Relaxed surfaces of HfSi2 (Cmcm)

Miller indices refer to the conventional cell with roughly a = 3.6 Å, b = 14.5 Å, c = 3.6 Å. A slab's termination, or an adsorbate's site, needn't be the most stable one. Unless it was free, the lattice is the bulk crystal's, which may come from another functional.

A (021) slab (10 Hf and 20 Si atoms), relaxed in PBEsol:
30
Lattice="3.6501 0 0 1.825 8.0388 0 0 0 30.3119" pbc="T T F"
Si 3.65 5.558 7.498
Si 3.65 1.869 7.881
Hf 1.825 7.29 8.594
Hf 1.825 3.881 8.761
Si 1.825 1.169 9.402
Si 3.65 5.759 9.83
Si 3.65 3.512 10.668
Si 3.65 0.306 11.109
Hf 1.825 5.654 11.778
Hf 1.825 2.163 12.076
Si 3.65 7.531 12.713
Si 3.65 4.17 13.034
Si 3.65 1.97 13.996
Si 1.825 6.708 14.35
Hf 1.825 4.029 15.008
Hf 1.825 0.53 15.304
Si 3.65 5.89 15.962
Si 3.65 2.589 16.316
Si 3.65 0.389 17.278
Si 1.825 5.067 17.599
Hf 1.825 2.396 18.236
Hf 3.65 6.944 18.534
Si 3.65 4.253 19.203
Si 3.65 1.047 19.644
Si 1.825 6.838 20.482
Si 1.825 3.39 20.91
Hf 1.825 0.678 21.551
Hf 3.65 5.307 21.718
Si 3.65 2.69 22.431
Si 1.825 7.04 22.814

A (010) slab (4 Hf and 8 Si atoms), relaxed in PBEsol:
12
Lattice="3.637 0 0 0 3.6501 0 0 0 27.7548" pbc="T T F"
Si 0.909 0 7.684
Hf 2.728 1.825 8.232
Si 2.728 0 10.295
Si 0.909 1.825 10.302
Hf 0.909 0 12.393
Si 2.728 1.825 13.076
Si 0.909 1.825 14.679
Hf 2.728 0 15.362
Si 0.909 0 17.46
Si 2.728 1.825 17.452
Hf 0.909 1.825 19.523
Si 2.728 0 20.071

A (131) slab (10 Hf and 20 Si atoms), relaxed in PBEsol:
30
Lattice="5.1528 0 0 1.2743 8.1442 0 0 0 24.454" pbc="T T F"
Si 3.242 6.095 7.304
Si 1.888 4.176 7.626
Si 0.624 0.992 7.679
Si 3.241 0.976 7.692
Hf 4.464 3.496 7.684
Hf 5.797 6.683 7.905
Si 5.817 4.79 9.718
Hf 1.944 2.281 9.798
Si 1.933 7.949 9.941
Si 4.521 7.95 9.943
Hf 3.216 5.483 10.061
Si 4.518 2.821 10.171
Si 3.237 3.654 12.047
Hf 4.546 1.022 12.115
Si 1.963 6.711 12.218
Si 4.52 6.719 12.236
Hf 5.815 4.263 12.339
Si 1.971 1.632 12.407
Si 0.69 2.465 14.283
Hf 3.267 7.947 14.393
Si 1.962 5.48 14.512
Si 4.549 5.481 14.513
Si 4.544 0.496 14.736
Hf 3.264 3.004 14.656
Hf 5.838 6.747 16.549
Si 3.32 1.109 16.828
Hf 0.744 1.79 16.77
Si 1.967 4.31 16.762
Si 4.585 4.293 16.775
Si 3.24 7.335 17.15

A (001) slab (8 Hf and 16 Si atoms), relaxed in PBEsol:
24
Lattice="3.6501 0 0 1.825 7.169 0 0 0 27.7295" pbc="T T F"
Si 3.65 6.602 7.374
Hf 3.65 1.477 7.583
Si 1.825 3.556 7.558
Si 3.651 3.592 9.248
Si 1.825 0.787 9.327
Hf 1.825 5.717 9.259
Hf 3.65 1.499 11.147
Si 1.825 3.599 11.121
Si 3.65 6.363 11.117
Si 1.825 0.778 12.949
Si 3.65 3.585 12.94
Hf 1.825 5.683 12.954
Hf 3.65 1.486 14.776
Si 1.825 3.584 14.79
Si 3.65 6.391 14.78
Si 1.825 0.806 16.613
Si 3.65 3.57 16.608
Hf 1.825 5.67 16.582
Si 3.65 6.382 18.402
Hf 3.65 1.452 18.47
Si 1.825 3.577 18.482
Hf 1.825 5.692 20.147
Si 3.65 3.613 20.172
Si 1.825 0.567 20.356
